Relaxed structures from a DFT study of an adlayer of MeCp on Ir(111)

They can include metastable forms and reference structures, such as a clean host or a free molecule. Learned potentials proposed many of the starting structures, and made any amorphous part.

A slab (C6H7Ir96), relaxed in rev-vdW-DF2 with the first 64 atoms held:
109
Lattice="10.9144 0 0 -5.4572 9.4522 0 0 0 30" pbc="T T F"
Ir 1.364 0.788 6
Ir 4.093 0.788 6
Ir 6.822 0.788 6
Ir 9.55 0.788 6
Ir 0 3.151 6
Ir 2.729 3.151 6
Ir 5.457 3.151 6
Ir 8.186 3.151 6
Ir -1.364 5.514 6
Ir 1.364 5.514 6
Ir 4.093 5.514 6
Ir 6.822 5.514 6
Ir -2.729 7.877 6
Ir 0 7.877 6
Ir 2.729 7.877 6
Ir 5.457 7.877 6
Ir 0 0 8.228
Ir 2.729 0 8.228
Ir 5.457 0 8.228
Ir 8.186 0 8.228
Ir -1.364 2.363 8.228
Ir 1.364 2.363 8.228
Ir 4.093 2.363 8.228
Ir 6.822 2.363 8.228
Ir -2.729 4.726 8.228
Ir 0 4.726 8.228
Ir 2.729 4.726 8.228
Ir 5.457 4.726 8.228
Ir -4.093 7.089 8.228
Ir -1.364 7.089 8.228
Ir 1.364 7.089 8.228
Ir 4.093 7.089 8.228
Ir 0 1.575 10.456
Ir 2.729 1.575 10.456
Ir 5.457 1.575 10.456
Ir 8.186 1.575 10.456
Ir -1.364 3.938 10.456
Ir 1.364 3.938 10.456
Ir 4.093 3.938 10.456
Ir 6.822 3.938 10.456
Ir -2.729 6.301 10.456
Ir 0 6.301 10.456
Ir 2.729 6.301 10.456
Ir 5.457 6.301 10.456
Ir -4.093 8.665 10.456
Ir -1.364 8.665 10.456
Ir 1.364 8.665 10.456
Ir 4.093 8.665 10.456
Ir 1.364 0.788 12.684
Ir 4.093 0.788 12.684
Ir 6.822 0.788 12.684
Ir 9.55 0.788 12.684
Ir 0 3.151 12.684
Ir 2.729 3.151 12.684
Ir 5.457 3.151 12.684
Ir 8.186 3.151 12.684
Ir -1.364 5.514 12.684
Ir 1.364 5.514 12.684
Ir 4.093 5.514 12.684
Ir 6.822 5.514 12.684
Ir -2.729 7.877 12.684
Ir 0 7.877 12.684
Ir 2.729 7.877 12.684
Ir 5.457 7.877 12.684
Ir 0.004 -0.001 14.902
Ir 8.192 0.012 14.893
Ir -1.357 2.384 14.92
Ir 1.363 2.365 14.893
Ir 4.102 2.362 14.894
Ir 6.835 2.378 14.911
Ir -2.721 4.725 14.926
Ir -0.016 4.715 14.913
Ir 2.731 4.723 14.9
Ir 5.48 4.722 14.909
Ir -4.071 7.076 14.918
Ir -1.374 7.069 14.915
Ir 1.357 7.079 14.898
Ir 4.108 7.082 14.898
Ir -2.722 9.442 14.894
Ir 0.003 9.45 14.896
Ir 8.199 1.529 17.06
Ir 0.033 1.554 17.079
Ir 2.745 1.569 17.079
Ir 5.46 1.559 17.077
Ir 1.402 3.923 17.075
Ir 4.091 3.925 17.075
Ir 0.051 6.317 17.052
Ir 2.741 6.297 17.077
Ir 5.431 6.318 17.061
Ir -4.082 8.683 17.077
Ir -1.349 8.682 17.072
Ir 1.379 8.658 17.078
Ir 4.097 8.657 17.078
Ir 6.801 3.918 17.154
Ir -1.329 3.908 17.263
Ir -2.728 6.325 17.262
C 7.293 4.205 19.216
C 8.684 3.638 19.261
C -1.261 4.697 19.309
C 7.508 5.693 19.259
C -2 5.991 19.304
H 8.862 2.639 19.664
H 6.74 6.351 19.671
H -1.577 6.894 19.744
H -0.269 4.604 19.753
H 6.18 2.546 20.061
H 5.3 4.091 20.061
C 6.29 3.632 20.198
H 6.624 3.822 21.235

A slab (C6H7Ir96), relaxed in rev-vdW-DF2 with the first 64 atoms held:
109
Lattice="10.9144 0 0 -5.4572 9.4522 0 0 0 30" pbc="T T F"
Ir 1.364 0.788 6
Ir 4.093 0.788 6
Ir 6.822 0.788 6
Ir 9.55 0.788 6
Ir 0 3.151 6
Ir 2.729 3.151 6
Ir 5.457 3.151 6
Ir 8.186 3.151 6
Ir -1.364 5.514 6
Ir 1.364 5.514 6
Ir 4.093 5.514 6
Ir 6.822 5.514 6
Ir -2.729 7.877 6
Ir 0 7.877 6
Ir 2.729 7.877 6
Ir 5.457 7.877 6
Ir 0 0 8.228
Ir 2.729 0 8.228
Ir 5.457 0 8.228
Ir 8.186 0 8.228
Ir -1.364 2.363 8.228
Ir 1.364 2.363 8.228
Ir 4.093 2.363 8.228
Ir 6.822 2.363 8.228
Ir -2.729 4.726 8.228
Ir 0 4.726 8.228
Ir 2.729 4.726 8.228
Ir 5.457 4.726 8.228
Ir -4.093 7.089 8.228
Ir -1.364 7.089 8.228
Ir 1.364 7.089 8.228
Ir 4.093 7.089 8.228
Ir 0 1.575 10.456
Ir 2.729 1.575 10.456
Ir 5.457 1.575 10.456
Ir 8.186 1.575 10.456
Ir -1.364 3.938 10.456
Ir 1.364 3.938 10.456
Ir 4.093 3.938 10.456
Ir 6.822 3.938 10.456
Ir -2.729 6.301 10.456
Ir 0 6.301 10.456
Ir 2.729 6.301 10.456
Ir 5.457 6.301 10.456
Ir -4.093 8.665 10.456
Ir -1.364 8.665 10.456
Ir 1.364 8.665 10.456
Ir 4.093 8.665 10.456
Ir 1.364 0.788 12.684
Ir 4.093 0.788 12.684
Ir 6.822 0.788 12.684
Ir 9.55 0.788 12.684
Ir 0 3.151 12.684
Ir 2.729 3.151 12.684
Ir 5.457 3.151 12.684
Ir 8.186 3.151 12.684
Ir -1.364 5.514 12.684
Ir 1.364 5.514 12.684
Ir 4.093 5.514 12.684
Ir 6.822 5.514 12.684
Ir -2.729 7.877 12.684
Ir 0 7.877 12.684
Ir 2.729 7.877 12.684
Ir 5.457 7.877 12.684
Ir 0.005 0.011 14.89
Ir 2.732 0.001 14.901
Ir -1.351 2.378 14.91
Ir 1.371 2.39 14.924
Ir 4.091 2.366 14.892
Ir 6.83 2.364 14.894
Ir -2.708 4.722 14.909
Ir 0.007 4.726 14.929
Ir 2.713 4.716 14.911
Ir 5.459 4.722 14.902
Ir -4.079 7.081 14.896
Ir -1.344 7.077 14.916
Ir 1.355 7.069 14.913
Ir 4.085 7.078 14.898
Ir 0.006 9.443 14.893
Ir 2.732 9.451 14.897
Ir 0.009 1.53 17.055
Ir 2.761 1.555 17.078
Ir 5.473 1.57 17.079
Ir 8.187 1.561 17.078
Ir 4.127 3.922 17.076
Ir 6.819 3.926 17.078
Ir -2.757 6.318 17.06
Ir 2.777 6.313 17.052
Ir 5.469 6.298 17.077
Ir -4.09 8.658 17.075
Ir -1.356 8.685 17.075
Ir 1.379 8.684 17.07
Ir 4.106 8.656 17.077
Ir -1.38 3.915 17.158
Ir 1.395 3.904 17.296
Ir -0.003 6.329 17.25
C -0.858 4.24 19.202
C 0.529 3.674 19.332
C 1.471 4.764 19.321
C -0.688 5.723 19.262
C 0.713 6.046 19.296
H 0.112 1.574 19.686
H -1.47 6.376 19.652
H 1.121 6.962 19.724
H -1.634 3.796 19.839
H 2.466 4.699 19.766
H 1.793 2.058 20.028
C 0.747 2.389 20.077
H 0.469 2.544 21.136

A slab (C6H7Ir96), relaxed in rev-vdW-DF2 with the first 64 atoms held:
109
Lattice="10.9144 0 0 -5.4572 9.4522 0 0 0 30" pbc="T T F"
Ir 1.364 0.788 6
Ir 4.093 0.788 6
Ir 6.822 0.788 6
Ir 9.55 0.788 6
Ir 0 3.151 6
Ir 2.729 3.151 6
Ir 5.457 3.151 6
Ir 8.186 3.151 6
Ir -1.364 5.514 6
Ir 1.364 5.514 6
Ir 4.093 5.514 6
Ir 6.822 5.514 6
Ir -2.729 7.877 6
Ir 0 7.877 6
Ir 2.729 7.877 6
Ir 5.457 7.877 6
Ir 0 0 8.228
Ir 2.729 0 8.228
Ir 5.457 0 8.228
Ir 8.186 0 8.228
Ir -1.364 2.363 8.228
Ir 1.364 2.363 8.228
Ir 4.093 2.363 8.228
Ir 6.822 2.363 8.228
Ir -2.729 4.726 8.228
Ir 0 4.726 8.228
Ir 2.729 4.726 8.228
Ir 5.457 4.726 8.228
Ir -4.093 7.089 8.228
Ir -1.364 7.089 8.228
Ir 1.364 7.089 8.228
Ir 4.093 7.089 8.228
Ir 0 1.575 10.456
Ir 2.729 1.575 10.456
Ir 5.457 1.575 10.456
Ir 8.186 1.575 10.456
Ir -1.364 3.938 10.456
Ir 1.364 3.938 10.456
Ir 4.093 3.938 10.456
Ir 6.822 3.938 10.456
Ir -2.729 6.301 10.456
Ir 0 6.301 10.456
Ir 2.729 6.301 10.456
Ir 5.457 6.301 10.456
Ir -4.093 8.665 10.456
Ir -1.364 8.665 10.456
Ir 1.364 8.665 10.456
Ir 4.093 8.665 10.456
Ir 1.364 0.788 12.684
Ir 4.093 0.788 12.684
Ir 6.822 0.788 12.684
Ir 9.55 0.788 12.684
Ir 0 3.151 12.684
Ir 2.729 3.151 12.684
Ir 5.457 3.151 12.684
Ir 8.186 3.151 12.684
Ir -1.364 5.514 12.684
Ir 1.364 5.514 12.684
Ir 4.093 5.514 12.684
Ir 6.822 5.514 12.684
Ir -2.729 7.877 12.684
Ir 0 7.877 12.684
Ir 2.729 7.877 12.684
Ir 5.457 7.877 12.684
Ir -1.361 2.361 14.897
Ir 1.37 2.375 14.894
Ir 4.098 2.363 14.902
Ir 6.827 2.352 14.894
Ir -2.72 4.726 14.894
Ir 0.014 4.739 14.909
Ir 2.735 4.747 14.921
Ir 5.456 4.727 14.892
Ir -4.091 7.086 14.899
Ir -1.343 7.086 14.908
Ir 1.371 7.088 14.925
Ir 4.073 7.077 14.915
Ir -2.713 9.446 14.896
Ir 0.022 9.439 14.919
Ir 2.717 9.431 14.914
Ir 5.45 9.442 14.896
Ir 0.015 1.569 17.079
Ir 2.733 1.568 17.078
Ir 5.468 1.594 17.078
Ir 8.2 1.592 17.072
Ir -1.362 3.921 17.078
Ir 1.379 3.893 17.061
Ir 4.125 3.918 17.08
Ir 6.838 3.932 17.079
Ir -2.732 6.289 17.076
Ir -0.022 6.282 17.137
Ir 5.494 6.286 17.07
Ir -4.082 8.661 17.075
Ir -1.392 8.682 17.061
Ir 4.14 8.681 17.051
Ir 2.769 6.273 17.29
Ir 1.373 8.684 17.268
C 0.454 6.579 19.185
C 1.822 5.993 19.278
C 0.665 8.057 19.267
C 2.075 8.335 19.318
C 2.815 7.033 19.368
H 1.984 4.989 19.677
H -0.1 8.726 19.664
H -0.335 6.14 19.807
H 2.503 9.236 19.761
H 4.829 7.663 19.87
H 4.531 5.916 20.062
C 4.082 6.913 20.171
H 3.846 7.075 21.239

A slab (C6H7Ir96), relaxed in rev-vdW-DF2 with the first 64 atoms held:
109
Lattice="10.9144 0 0 -5.4572 9.4522 0 0 0 30" pbc="T T F"
Ir 1.364 0.788 6
Ir 4.093 0.788 6
Ir 6.822 0.788 6
Ir 9.55 0.788 6
Ir 0 3.151 6
Ir 2.729 3.151 6
Ir 5.457 3.151 6
Ir 8.186 3.151 6
Ir -1.364 5.514 6
Ir 1.364 5.514 6
Ir 4.093 5.514 6
Ir 6.822 5.514 6
Ir -2.729 7.877 6
Ir 0 7.877 6
Ir 2.729 7.877 6
Ir 5.457 7.877 6
Ir 0 0 8.228
Ir 2.729 0 8.228
Ir 5.457 0 8.228
Ir 8.186 0 8.228
Ir -1.364 2.363 8.228
Ir 1.364 2.363 8.228
Ir 4.093 2.363 8.228
Ir 6.822 2.363 8.228
Ir -2.729 4.726 8.228
Ir 0 4.726 8.228
Ir 2.729 4.726 8.228
Ir 5.457 4.726 8.228
Ir -4.093 7.089 8.228
Ir -1.364 7.089 8.228
Ir 1.364 7.089 8.228
Ir 4.093 7.089 8.228
Ir 0 1.575 10.456
Ir 2.729 1.575 10.456
Ir 5.457 1.575 10.456
Ir 8.186 1.575 10.456
Ir -1.364 3.938 10.456
Ir 1.364 3.938 10.456
Ir 4.093 3.938 10.456
Ir 6.822 3.938 10.456
Ir -2.729 6.301 10.456
Ir 0 6.301 10.456
Ir 2.729 6.301 10.456
Ir 5.457 6.301 10.456
Ir -4.093 8.665 10.456
Ir -1.364 8.665 10.456
Ir 1.364 8.665 10.456
Ir 4.093 8.665 10.456
Ir 1.364 0.788 12.684
Ir 4.093 0.788 12.684
Ir 6.822 0.788 12.684
Ir 9.55 0.788 12.684
Ir 0 3.151 12.684
Ir 2.729 3.151 12.684
Ir 5.457 3.151 12.684
Ir 8.186 3.151 12.684
Ir -1.364 5.514 12.684
Ir 1.364 5.514 12.684
Ir 4.093 5.514 12.684
Ir 6.822 5.514 12.684
Ir -2.729 7.877 12.684
Ir 0 7.877 12.684
Ir 2.729 7.877 12.684
Ir 5.457 7.877 12.684
Ir 0.006 0.013 14.898
Ir 2.734 0 14.902
Ir -1.352 2.381 14.913
Ir 1.365 2.382 14.911
Ir 4.09 2.363 14.891
Ir 6.833 2.362 14.893
Ir -2.708 4.715 14.916
Ir 0.003 4.719 14.929
Ir 2.709 4.707 14.924
Ir 5.458 4.722 14.901
Ir -4.078 7.08 14.896
Ir -1.35 7.072 14.909
Ir 1.358 7.07 14.91
Ir 4.086 7.079 14.89
Ir 0.004 9.444 14.894
Ir 2.732 9.45 14.897
Ir 0.014 1.527 17.052
Ir 2.76 1.554 17.076
Ir 5.47 1.564 17.079
Ir 8.177 1.552 17.07
Ir 4.127 3.92 17.077
Ir 6.808 3.921 17.075
Ir -2.756 6.317 17.06
Ir 2.772 6.316 17.055
Ir 5.465 6.302 17.075
Ir -4.084 8.656 17.077
Ir -1.354 8.673 17.078
Ir 1.378 8.671 17.078
Ir 4.107 8.657 17.078
Ir 0.013 6.325 17.159
Ir -1.388 3.926 17.25
Ir 1.411 3.929 17.295
C -0.007 5.708 19.202
C -0.782 3.443 19.297
C 0.706 3.431 19.321
C -1.206 4.817 19.261
C 1.178 4.791 19.333
H -1.369 2.63 19.723
H -2.162 5.166 19.654
H 2.785 6.203 19.699
H 1.261 2.603 19.767
H -0.013 6.602 19.839
H 3.211 4.503 20.025
C 2.399 5.241 20.081
H 2.126 5.395 21.142

A slab (C6H7Ir96), relaxed in rev-vdW-DF2 with the first 64 atoms held:
109
Lattice="10.9144 0 0 -5.4572 9.4522 0 0 0 30" pbc="T T F"
Ir 1.364 0.788 6
Ir 4.093 0.788 6
Ir 6.822 0.788 6
Ir 9.55 0.788 6
Ir 0 3.151 6
Ir 2.729 3.151 6
Ir 5.457 3.151 6
Ir 8.186 3.151 6
Ir -1.364 5.514 6
Ir 1.364 5.514 6
Ir 4.093 5.514 6
Ir 6.822 5.514 6
Ir -2.729 7.877 6
Ir 0 7.877 6
Ir 2.729 7.877 6
Ir 5.457 7.877 6
Ir 0 0 8.228
Ir 2.729 0 8.228
Ir 5.457 0 8.228
Ir 8.186 0 8.228
Ir -1.364 2.363 8.228
Ir 1.364 2.363 8.228
Ir 4.093 2.363 8.228
Ir 6.822 2.363 8.228
Ir -2.729 4.726 8.228
Ir 0 4.726 8.228
Ir 2.729 4.726 8.228
Ir 5.457 4.726 8.228
Ir -4.093 7.089 8.228
Ir -1.364 7.089 8.228
Ir 1.364 7.089 8.228
Ir 4.093 7.089 8.228
Ir 0 1.575 10.456
Ir 2.729 1.575 10.456
Ir 5.457 1.575 10.456
Ir 8.186 1.575 10.456
Ir -1.364 3.938 10.456
Ir 1.364 3.938 10.456
Ir 4.093 3.938 10.456
Ir 6.822 3.938 10.456
Ir -2.729 6.301 10.456
Ir 0 6.301 10.456
Ir 2.729 6.301 10.456
Ir 5.457 6.301 10.456
Ir -4.093 8.665 10.456
Ir -1.364 8.665 10.456
Ir 1.364 8.665 10.456
Ir 4.093 8.665 10.456
Ir 1.364 0.788 12.684
Ir 4.093 0.788 12.684
Ir 6.822 0.788 12.684
Ir 9.55 0.788 12.684
Ir 0 3.151 12.684
Ir 2.729 3.151 12.684
Ir 5.457 3.151 12.684
Ir 8.186 3.151 12.684
Ir -1.364 5.514 12.684
Ir 1.364 5.514 12.684
Ir 4.093 5.514 12.684
Ir 6.822 5.514 12.684
Ir -2.729 7.877 12.684
Ir 0 7.877 12.684
Ir 2.729 7.877 12.684
Ir 5.457 7.877 12.684
Ir -1.361 2.364 14.894
Ir 1.38 2.368 14.896
Ir 4.108 2.383 14.911
Ir 6.823 2.364 14.893
Ir -2.731 4.73 14.908
Ir 0.007 4.724 14.902
Ir 2.76 4.722 14.912
Ir 5.47 4.733 14.92
Ir -1.385 7.066 14.915
Ir 1.363 7.078 14.905
Ir 4.108 7.079 14.916
Ir 6.822 7.069 14.931
Ir -5.451 9.446 14.89
Ir -2.722 9.447 14.9
Ir -0.006 9.448 14.892
Ir 2.723 9.448 14.889
Ir 5.463 1.526 17.067
Ir 0.016 1.579 17.072
Ir 2.744 1.587 17.083
Ir 8.203 1.551 17.069
Ir -1.31 3.918 17.076
Ir 1.393 3.929 17.086
Ir 6.877 3.879 17.075
Ir -0.008 6.288 17.086
Ir 2.685 6.315 17.065
Ir -1.363 8.649 17.079
Ir -4.065 8.712 17.062
Ir 1.359 8.658 17.076
Ir 4.076 8.704 17.064
Ir 4.153 3.911 17.222
Ir -2.744 6.259 17.219
Ir 5.394 6.407 17.222
C 6.615 4.226 19.115
C 5.106 4.338 19.175
C 7.22 5.609 19.185
C 4.851 5.787 19.283
C 6.073 6.539 19.335
H 3.902 6.187 19.648
H -3.893 8.472 19.636
H 7.09 3.439 19.711
H -2.818 5.751 19.833
H 4.568 3.659 19.851
C 6.195 7.859 20.039
H 5.267 8.443 19.97
H 6.417 7.672 21.106

A slab (C12H14Ir96), relaxed in rev-vdW-DF2 with the first 64 atoms held:
122
Lattice="10.9144 0 0 -5.4572 9.4522 0 0 0 30" pbc="T T F"
Ir 1.364 0.788 6
Ir 4.093 0.788 6
Ir 6.822 0.788 6
Ir 9.55 0.788 6
Ir 0 3.151 6
Ir 2.729 3.151 6
Ir 5.457 3.151 6
Ir 8.186 3.151 6
Ir -1.364 5.514 6
Ir 1.364 5.514 6
Ir 4.093 5.514 6
Ir 6.822 5.514 6
Ir -2.729 7.877 6
Ir 0 7.877 6
Ir 2.729 7.877 6
Ir 5.457 7.877 6
Ir 0 0 8.228
Ir 2.729 0 8.228
Ir 5.457 0 8.228
Ir 8.186 0 8.228
Ir -1.364 2.363 8.228
Ir 1.364 2.363 8.228
Ir 4.093 2.363 8.228
Ir 6.822 2.363 8.228
Ir -2.729 4.726 8.228
Ir 0 4.726 8.228
Ir 2.729 4.726 8.228
Ir 5.457 4.726 8.228
Ir -4.093 7.089 8.228
Ir -1.364 7.089 8.228
Ir 1.364 7.089 8.228
Ir 4.093 7.089 8.228
Ir 0 1.575 10.456
Ir 2.729 1.575 10.456
Ir 5.457 1.575 10.456
Ir 8.186 1.575 10.456
Ir -1.364 3.938 10.456
Ir 1.364 3.938 10.456
Ir 4.093 3.938 10.456
Ir 6.822 3.938 10.456
Ir -2.729 6.301 10.456
Ir 0 6.301 10.456
Ir 2.729 6.301 10.456
Ir 5.457 6.301 10.456
Ir -4.093 8.665 10.456
Ir -1.364 8.665 10.456
Ir 1.364 8.665 10.456
Ir 4.093 8.665 10.456
Ir 1.364 0.788 12.684
Ir 4.093 0.788 12.684
Ir 6.822 0.788 12.684
Ir 9.55 0.788 12.684
Ir 0 3.151 12.684
Ir 2.729 3.151 12.684
Ir 5.457 3.151 12.684
Ir 8.186 3.151 12.684
Ir -1.364 5.514 12.684
Ir 1.364 5.514 12.684
Ir 4.093 5.514 12.684
Ir 6.822 5.514 12.684
Ir -2.729 7.877 12.684
Ir 0 7.877 12.684
Ir 2.729 7.877 12.684
Ir 5.457 7.877 12.684
Ir -1.36 2.379 14.914
Ir 1.366 2.365 14.881
Ir 4.098 2.363 14.887
Ir 6.833 2.368 14.897
Ir -2.723 4.725 14.914
Ir -0.009 4.72 14.903
Ir 5.469 4.726 14.895
Ir 2.736 4.756 14.928
Ir -4.077 7.075 14.912
Ir -1.369 7.073 14.904
Ir 1.373 7.089 14.915
Ir 4.09 7.09 14.907
Ir -2.723 9.445 14.884
Ir 0.031 9.434 14.927
Ir 2.734 9.441 14.907
Ir 5.449 9.441 14.902
Ir 8.193 1.574 17.038
Ir -0.002 6.288 17.029
Ir 5.47 6.294 17.042
Ir 0.034 1.559 17.066
Ir 2.731 1.569 17.072
Ir 5.444 1.579 17.068
Ir 1.39 3.899 17.059
Ir 4.098 3.905 17.068
Ir -4.075 8.681 17.065
Ir -1.381 8.685 17.058
Ir 4.124 8.672 17.124
Ir 6.796 3.914 17.155
Ir -1.328 3.9 17.281
Ir -2.733 6.324 17.279
Ir 2.746 6.254 17.272
Ir 1.332 8.688 17.283
C 7.296 4.202 19.209
C 3.455 6.908 19.246
C 3.662 8.395 19.197
C 8.689 3.638 19.257
C -1.254 4.698 19.309
C 7.513 5.692 19.257
C -1.994 5.992 19.305
C 2.05 6.599 19.301
C 1.302 7.89 19.306
C 2.268 8.954 19.25
H 7.543 0.493 19.671
H 8.869 2.648 19.682
H 4.223 6.254 19.664
H 6.753 6.347 19.69
H -0.272 4.595 19.773
H 1.654 5.7 19.774
H -1.585 6.893 19.764
H 0.327 7.989 19.783
H 10.233 0.612 20.021
H 5.664 8.535 20.024
H 6.186 2.548 20.073
H 5.307 4.082 20.069
C 6.303 3.635 20.206
C 4.668 8.979 20.171
H 6.639 3.83 21.242
H 4.349 8.796 21.215

A slab (C12H14Ir96), relaxed in rev-vdW-DF2 with the first 64 atoms held:
122
Lattice="10.9144 0 0 -5.4572 9.4522 0 0 0 30" pbc="T T F"
Ir 1.364 0.788 6
Ir 4.093 0.788 6
Ir 6.822 0.788 6
Ir 9.55 0.788 6
Ir 0 3.151 6
Ir 2.729 3.151 6
Ir 5.457 3.151 6
Ir 8.186 3.151 6
Ir -1.364 5.514 6
Ir 1.364 5.514 6
Ir 4.093 5.514 6
Ir 6.822 5.514 6
Ir -2.729 7.877 6
Ir 0 7.877 6
Ir 2.729 7.877 6
Ir 5.457 7.877 6
Ir 0 0 8.228
Ir 2.729 0 8.228
Ir 5.457 0 8.228
Ir 8.186 0 8.228
Ir -1.364 2.363 8.228
Ir 1.364 2.363 8.228
Ir 4.093 2.363 8.228
Ir 6.822 2.363 8.228
Ir -2.729 4.726 8.228
Ir 0 4.726 8.228
Ir 2.729 4.726 8.228
Ir 5.457 4.726 8.228
Ir -4.093 7.089 8.228
Ir -1.364 7.089 8.228
Ir 1.364 7.089 8.228
Ir 4.093 7.089 8.228
Ir 0 1.575 10.456
Ir 2.729 1.575 10.456
Ir 5.457 1.575 10.456
Ir 8.186 1.575 10.456
Ir -1.364 3.938 10.456
Ir 1.364 3.938 10.456
Ir 4.093 3.938 10.456
Ir 6.822 3.938 10.456
Ir -2.729 6.301 10.456
Ir 0 6.301 10.456
Ir 2.729 6.301 10.456
Ir 5.457 6.301 10.456
Ir -4.093 8.665 10.456
Ir -1.364 8.665 10.456
Ir 1.364 8.665 10.456
Ir 4.093 8.665 10.456
Ir 1.364 0.788 12.684
Ir 4.093 0.788 12.684
Ir 6.822 0.788 12.684
Ir 9.55 0.788 12.684
Ir 0 3.151 12.684
Ir 2.729 3.151 12.684
Ir 5.457 3.151 12.684
Ir 8.186 3.151 12.684
Ir -1.364 5.514 12.684
Ir 1.364 5.514 12.684
Ir 4.093 5.514 12.684
Ir 6.822 5.514 12.684
Ir -2.729 7.877 12.684
Ir 0 7.877 12.684
Ir 2.729 7.877 12.684
Ir 5.457 7.877 12.684
Ir 5.468 0.002 14.907
Ir 8.184 0.002 14.909
Ir 4.122 2.345 14.929
Ir 9.528 2.342 14.926
Ir 1.365 2.356 14.889
Ir 6.824 2.354 14.912
Ir -2.73 4.732 14.895
Ir 0.003 4.726 14.881
Ir 2.736 4.728 14.885
Ir 5.463 4.742 14.913
Ir -4.089 7.089 14.917
Ir -1.374 7.09 14.899
Ir 1.37 7.103 14.899
Ir 4.112 7.091 14.903
Ir -5.448 9.442 14.899
Ir -2.741 9.442 14.914
Ir 6.834 3.951 17.032
Ir -1.357 8.656 17.038
Ir 4.103 8.659 17.035
Ir 0.028 1.602 17.066
Ir 2.717 1.597 17.072
Ir -1.328 3.948 17.059
Ir 1.37 3.945 17.071
Ir 4.064 3.946 17.065
Ir 0.019 6.29 17.063
Ir 2.717 6.282 17.059
Ir 1.374 8.633 17.131
Ir -2.678 6.277 17.172
Ir 5.423 1.593 17.277
Ir 8.233 1.593 17.268
Ir 5.443 6.276 17.269
Ir -4.068 8.693 17.279
C 8.029 0.684 19.244
C -3.214 6.569 19.22
C 1.398 9.199 19.199
C 5.665 0.661 19.252
C 6.087 2.034 19.304
C 7.577 2.049 19.297
C 6.301 6.016 19.253
C 5.34 7.088 19.297
C -3.418 8.059 19.262
C -4.822 8.374 19.303
H 4.721 0.314 19.673
H 8.978 0.358 19.673
H 6.11 5.032 19.686
H 4.352 6.997 19.747
H -2.655 8.707 19.698
H 5.501 2.826 19.773
H 8.147 2.857 19.756
H -5.224 9.28 19.758
H 2.293 7.411 20.04
H -2.119 4.915 20.1
H -1.26 6.458 20.147
H 0.528 7.415 20.065
C -2.252 5.997 20.243
C 1.413 8.053 20.19
H 1.429 8.436 21.228
H -2.627 6.176 21.269

A slab (C12H14Ir96), relaxed in rev-vdW-DF2 with the first 64 atoms held:
122
Lattice="10.9144 0 0 -5.4572 9.4522 0 0 0 30" pbc="T T F"
Ir 1.364 0.788 6
Ir 4.093 0.788 6
Ir 6.822 0.788 6
Ir 9.55 0.788 6
Ir 0 3.151 6
Ir 2.729 3.151 6
Ir 5.457 3.151 6
Ir 8.186 3.151 6
Ir -1.364 5.514 6
Ir 1.364 5.514 6
Ir 4.093 5.514 6
Ir 6.822 5.514 6
Ir -2.729 7.877 6
Ir 0 7.877 6
Ir 2.729 7.877 6
Ir 5.457 7.877 6
Ir 0 0 8.228
Ir 2.729 0 8.228
Ir 5.457 0 8.228
Ir 8.186 0 8.228
Ir -1.364 2.363 8.228
Ir 1.364 2.363 8.228
Ir 4.093 2.363 8.228
Ir 6.822 2.363 8.228
Ir -2.729 4.726 8.228
Ir 0 4.726 8.228
Ir 2.729 4.726 8.228
Ir 5.457 4.726 8.228
Ir -4.093 7.089 8.228
Ir -1.364 7.089 8.228
Ir 1.364 7.089 8.228
Ir 4.093 7.089 8.228
Ir 0 1.575 10.456
Ir 2.729 1.575 10.456
Ir 5.457 1.575 10.456
Ir 8.186 1.575 10.456
Ir -1.364 3.938 10.456
Ir 1.364 3.938 10.456
Ir 4.093 3.938 10.456
Ir 6.822 3.938 10.456
Ir -2.729 6.301 10.456
Ir 0 6.301 10.456
Ir 2.729 6.301 10.456
Ir 5.457 6.301 10.456
Ir -4.093 8.665 10.456
Ir -1.364 8.665 10.456
Ir 1.364 8.665 10.456
Ir 4.093 8.665 10.456
Ir 1.364 0.788 12.684
Ir 4.093 0.788 12.684
Ir 6.822 0.788 12.684
Ir 9.55 0.788 12.684
Ir 0 3.151 12.684
Ir 2.729 3.151 12.684
Ir 5.457 3.151 12.684
Ir 8.186 3.151 12.684
Ir -1.364 5.514 12.684
Ir 1.364 5.514 12.684
Ir 4.093 5.514 12.684
Ir 6.822 5.514 12.684
Ir -2.729 7.877 12.684
Ir 0 7.877 12.684
Ir 2.729 7.877 12.684
Ir 5.457 7.877 12.684
Ir 8.176 0 14.927
Ir 1.359 2.378 14.88
Ir 4.102 2.367 14.884
Ir 6.842 2.366 14.909
Ir 9.537 2.371 14.915
Ir -2.719 4.711 14.918
Ir 2.723 4.744 14.897
Ir 5.482 4.712 14.924
Ir -4.088 7.078 14.888
Ir -1.342 7.069 14.904
Ir 1.368 7.087 14.919
Ir 4.077 7.081 14.895
Ir -2.714 9.445 14.888
Ir 0.024 9.438 14.904
Ir 5.446 9.451 14.885
Ir -0.019 4.728 14.958
Ir 5.426 1.572 17.036
Ir -2.743 6.339 17.048
Ir -1.392 8.684 17.044
Ir 4.15 8.672 17.048
Ir 0.053 1.544 17.058
Ir 2.735 1.569 17.067
Ir 8.192 1.573 17.118
Ir 1.4 3.89 17.055
Ir 4.087 3.923 17.062
Ir 2.775 6.277 17.142
Ir 5.468 6.32 17.064
Ir -4.085 8.665 17.067
Ir 1.389 8.686 17.245
Ir -1.331 3.933 17.271
Ir 6.777 3.956 17.308
Ir 0.012 6.306 17.251
C 8.135 2.118 19.181
C 0.892 6.042 19.238
C 2.299 6.564 19.196
C 2.134 8.053 19.225
C -1.566 2.981 19.259
C 6.967 3.059 19.318
C -1.961 4.361 19.305
C 7.468 4.408 19.321
C -0.041 7.137 19.294
C 0.74 8.402 19.295
H 5.213 1.798 19.618
H -0.618 2.603 19.647
H 2.943 8.679 19.607
H 0.705 5.049 19.653
H -1.039 7.103 19.735
H 8.119 1.227 19.821
H -1.38 5.132 19.801
H 6.931 5.238 19.785
H 0.349 9.303 19.764
H 4.282 6.365 20.049
C 5.73 2.661 20.072
H 5.005 3.485 20.1
H 3.307 4.875 20.083
C 3.266 5.968 20.198
H 6.008 2.392 21.108
H 2.944 6.2 21.232
